Relaxed surfaces of MgZr3N4 (Pm-3m)

Miller indices refer to the conventional cell with roughly a = 4.5 Å. A slab's termination, or an adsorbate's site, needn't be the most stable one. Unless it was free, the lattice is the bulk crystal's, which may come from another functional.

A (511) slab (12 Mg, 48 N and 36 Zr atoms), relaxed in r2SCAN with the first 36 atoms held:
96
Lattice="6.4177 0 0 3.2089 16.6738 0 0 0 25.4801" pbc="T T F"
N 3.209 4.94 10.993
N 6.418 4.94 10.993
N 4.813 13.277 10.993
N 8.022 13.277 10.993
Zr 1.604 3.397 11.43
Zr 4.813 3.397 11.43
Mg 3.209 11.733 11.43
Zr 6.418 11.733 11.43
N 3.209 1.853 11.867
N 6.418 1.853 11.867
N 4.813 10.19 11.867
N 8.022 10.19 11.867
Zr 1.604 0.309 12.303
Zr 4.813 0.309 12.303
Zr 3.209 8.646 12.303
Mg 6.418 8.646 12.303
N 1.604 7.102 12.74
N 4.813 7.102 12.74
N 3.209 15.439 12.74
N 6.418 15.439 12.74
Mg 3.209 5.558 13.177
Zr 6.418 5.558 13.177
Zr 4.813 13.895 13.177
Zr 8.022 13.895 13.177
N 1.604 4.014 13.613
N 4.813 4.014 13.613
N 3.209 12.351 13.613
N 6.418 12.351 13.613
Zr 3.209 2.47 14.05
Mg 6.418 2.47 14.05
Zr 4.813 10.807 14.05
Zr 8.022 10.807 14.05
N 1.604 0.926 14.487
N 4.813 0.926 14.487
N 3.209 9.263 14.487
N 6.418 9.263 14.487
N 6.415 0.228 7.52
N 4.78 8.605 7.639
Zr 3.369 7.217 7.969
Mg 6.346 7.272 8.032
Zr 4.741 15.733 8.057
Zr 8.088 15.735 8.056
N 6.419 14.118 8.333
N 4.762 5.771 8.43
N 1.539 5.868 8.405
N 3.213 14.174 8.435
Mg 3.197 4.307 8.858
Zr 6.433 4.322 8.914
Zr 4.839 12.681 8.944
Zr 8.011 12.681 8.946
N 6.432 11.124 9.202
N 1.62 2.816 9.251
N 4.801 2.818 9.288
N 3.198 11.155 9.279
Mg 6.414 1.314 9.407
Zr 4.825 9.568 9.438
Zr 3.203 1.393 9.659
Zr 8.01 9.658 9.779
N 3.198 8.007 10.009
N 6.431 8.056 10.138
N 8.02 16.348 10.094
N 4.819 16.354 10.099
Zr 1.594 6.499 10.576
Zr 4.81 6.478 10.621
Zr 3.209 14.837 10.617
Mg 6.418 14.878 10.552
Zr 1.601 7.721 14.864
Zr 4.806 7.705 14.898
Zr 3.208 16.05 14.89
Mg 6.42 16.032 14.871
N 3.223 6.143 15.337
N 4.822 14.515 15.416
N 8.024 14.519 15.42
N 6.412 6.195 15.464
Zr 4.803 4.558 15.714
Mg 3.207 12.859 15.825
Zr 1.621 4.638 16.036
Zr 6.416 12.827 15.988
N 6.409 3.053 16.194
N 4.81 11.382 16.214
N 8.028 11.378 16.182
N 3.229 3.085 16.252
Zr 1.591 1.529 16.538
Zr 4.842 1.529 16.537
Zr 3.221 9.859 16.572
Mg 6.401 9.869 16.614
N 7.973 8.424 17.046
N 3.212 0.049 17.087
N 6.425 0.064 17.113
N 4.752 8.352 17.062
Zr 4.885 15.19 17.399
Zr 7.955 15.189 17.403
Mg 3.159 6.906 17.457
Zr 6.572 6.962 17.518
N 1.571 5.587 17.836
N 6.421 13.883 17.82

A (100) slab (3 Mg, 12 N and 9 Zr atoms), relaxed in r2SCAN with the first 8 atoms held:
24
Lattice="4.538 0 0 0 4.538 0 0 0 26.3451" pbc="T T F"
Mg 0 0 12.038
N 2.269 0 12.038
N 0 2.269 12.038
Zr 2.269 2.269 12.038
N 0 0 14.307
Zr 2.269 0 14.307
Zr 0 2.269 14.307
N 2.269 2.269 14.307
Mg 0 0 7.523
N 2.269 0 7.517
N 0 2.269 7.517
Zr 2.269 2.269 7.566
N 2.269 2.269 9.721
N 0 0 9.805
Zr 2.269 0 9.761
Zr 0 2.269 9.761
Mg 0 0 16.547
N 2.269 0 16.589
N 0 2.269 16.589
Zr 2.269 2.269 16.58
Zr 2.269 0 18.723
Zr 0 2.269 18.723
N 0 0 18.826
N 2.269 2.269 18.921

A (110) slab (4 Mg, 16 N and 12 Zr atoms), relaxed in r2SCAN:
32
Lattice="4.538 0 0 0 6.4177 0 0 0 27.8355" pbc="T T F"
N 0 4.795 7.607
Zr 2.269 4.753 7.739
N 2.269 6.365 9.047
N 2.269 3.272 9.116
Mg 0 3.29 9.152
Zr 0 6.291 9.207
Zr 2.269 1.61 10.605
N 0 1.651 10.616
Zr 2.269 4.834 10.806
N 0 4.855 10.762
Mg 0 0.013 12.347
N 2.269 0.024 12.317
Zr 0 3.202 12.29
N 2.269 3.19 12.323
N 0 1.599 13.894
Zr 2.269 1.599 13.882
N 0 4.808 13.941
Zr 2.269 4.808 13.953
Mg 0 3.221 15.488
N 2.269 3.232 15.518
Zr 0 6.411 15.545
N 2.269 6.399 15.512
Zr 2.269 1.625 17.03
N 0 1.646 17.074
Zr 2.269 4.819 17.23
N 0 4.86 17.219
Zr 0 3.082 18.629
Mg 0 0.081 18.684
N 2.269 0.064 18.719
N 2.269 3.156 18.789
Zr 2.269 1.544 20.096
N 0 1.586 20.228

A (310) slab (8 Mg, 32 N and 24 Zr atoms), relaxed in r2SCAN with the first 20 atoms held:
64
Lattice="4.538 0 0 0 14.3505 0 0 0 26.4804" pbc="T T F"
N 0 6.458 11.805
Zr 2.269 6.458 11.805
N 0 13.633 11.805
Zr 2.269 13.633 11.805
Zr 0 4.305 12.523
N 2.269 4.305 12.523
Mg 0 11.48 12.523
N 2.269 11.48 12.523
N 0 2.153 13.24
Zr 2.269 2.153 13.24
N 0 9.328 13.24
Zr 2.269 9.328 13.24
Zr 0 0 13.958
N 2.269 0 13.958
Mg 0 7.175 13.958
N 2.269 7.175 13.958
N 0 5.023 14.675
Zr 2.269 5.023 14.675
N 0 12.198 14.675
Zr 2.269 12.198 14.675
N 0 11.989 7.519
Zr 2.269 11.93 7.606
N 2.269 2.75 8.21
Mg 0 9.985 8.305
N 2.269 10.011 8.277
Zr 0 2.715 8.371
N 0 0.785 9.012
N 0 7.918 8.963
Zr 2.269 7.92 9.03
Zr 2.269 0.765 9.07
Zr 0 12.921 9.549
N 2.269 12.882 9.588
N 2.269 5.816 9.657
Mg 0 5.893 9.7
N 0 3.652 10.281
Zr 2.269 3.719 10.251
N 0 10.78 10.42
Zr 2.269 10.791 10.408
Mg 0 1.415 11.148
N 2.269 1.446 11.086
Zr 0 8.639 11.13
N 2.269 8.605 11.054
Mg 0 2.844 15.341
N 2.269 2.878 15.387
Zr 0 10.06 15.358
N 2.269 10.047 15.452
Zr 2.269 0.683 16.106
N 0 0.75 16.09
N 0 7.832 16.182
Zr 2.269 7.817 16.261
Zr 0 5.629 16.709
N 2.269 5.687 16.856
N 2.269 12.931 16.882
Mg 0 12.833 16.998
Zr 2.269 3.536 17.407
N 0 3.603 17.531
N 0 10.748 17.455
Zr 2.269 10.711 17.511
Zr 0 1.437 18.103
N 2.269 8.748 18.179
Mg 0 8.806 18.158
N 2.269 1.457 18.291
Zr 2.269 13.816 18.881
N 0 13.829 19.02

A (310) slab (8 Mg, 32 N and 24 Zr atoms), relaxed in r2SCAN with the first 24 atoms held:
64
Lattice="4.538 0 0 0 14.3505 0 0 0 25.7629" pbc="T T F"
Zr 0 4.305 11.088
N 2.269 4.305 11.088
Mg 0 11.48 11.088
N 2.269 11.48 11.088
N 0 2.153 11.805
Zr 2.269 2.153 11.805
N 0 9.328 11.805
Zr 2.269 9.328 11.805
Zr 0 0 12.523
N 2.269 0 12.523
Mg 0 7.175 12.523
N 2.269 7.175 12.523
N 0 5.023 13.24
Zr 2.269 5.023 13.24
N 0 12.198 13.24
Zr 2.269 12.198 13.24
Mg 0 2.87 13.958
N 2.269 2.87 13.958
Zr 0 10.045 13.958
N 2.269 10.045 13.958
N 0 0.718 14.675
Zr 2.269 0.718 14.675
N 0 7.893 14.675
Zr 2.269 7.893 14.675
N 0 0.558 7.453
N 0 7.697 7.51
Zr 2.269 0.559 7.6
Zr 2.269 7.633 7.602
N 2.269 12.915 8.199
Mg 0 5.714 8.314
N 2.269 5.731 8.282
Zr 0 12.946 8.378
N 0 3.677 8.971
Zr 2.269 3.684 9.009
N 0 10.802 8.985
Zr 2.269 10.865 9.053
Mg 0 1.56 9.459
Zr 0 8.636 9.535
N 2.269 8.626 9.546
N 2.269 1.472 9.568
N 0 6.489 10.424
Zr 2.269 6.498 10.434
N 0 13.632 10.401
Zr 2.269 13.695 10.382
Mg 0 12.884 15.331
Zr 0 5.752 15.354
N 2.269 12.904 15.408
N 2.269 5.739 15.464
N 0 3.556 16.204
N 0 10.74 16.211
Zr 2.269 10.669 16.231
Zr 2.269 3.531 16.299
Zr 0 1.345 16.706
Mg 0 8.511 16.76
N 2.269 8.584 16.77
N 2.269 1.428 16.851
Zr 2.269 13.618 17.394
N 0 6.536 17.505
Zr 2.269 6.484 17.489
N 0 13.613 17.501
Zr 0 11.66 18.128
N 2.269 4.502 18.182
Mg 0 4.568 18.173
N 2.269 11.61 18.291
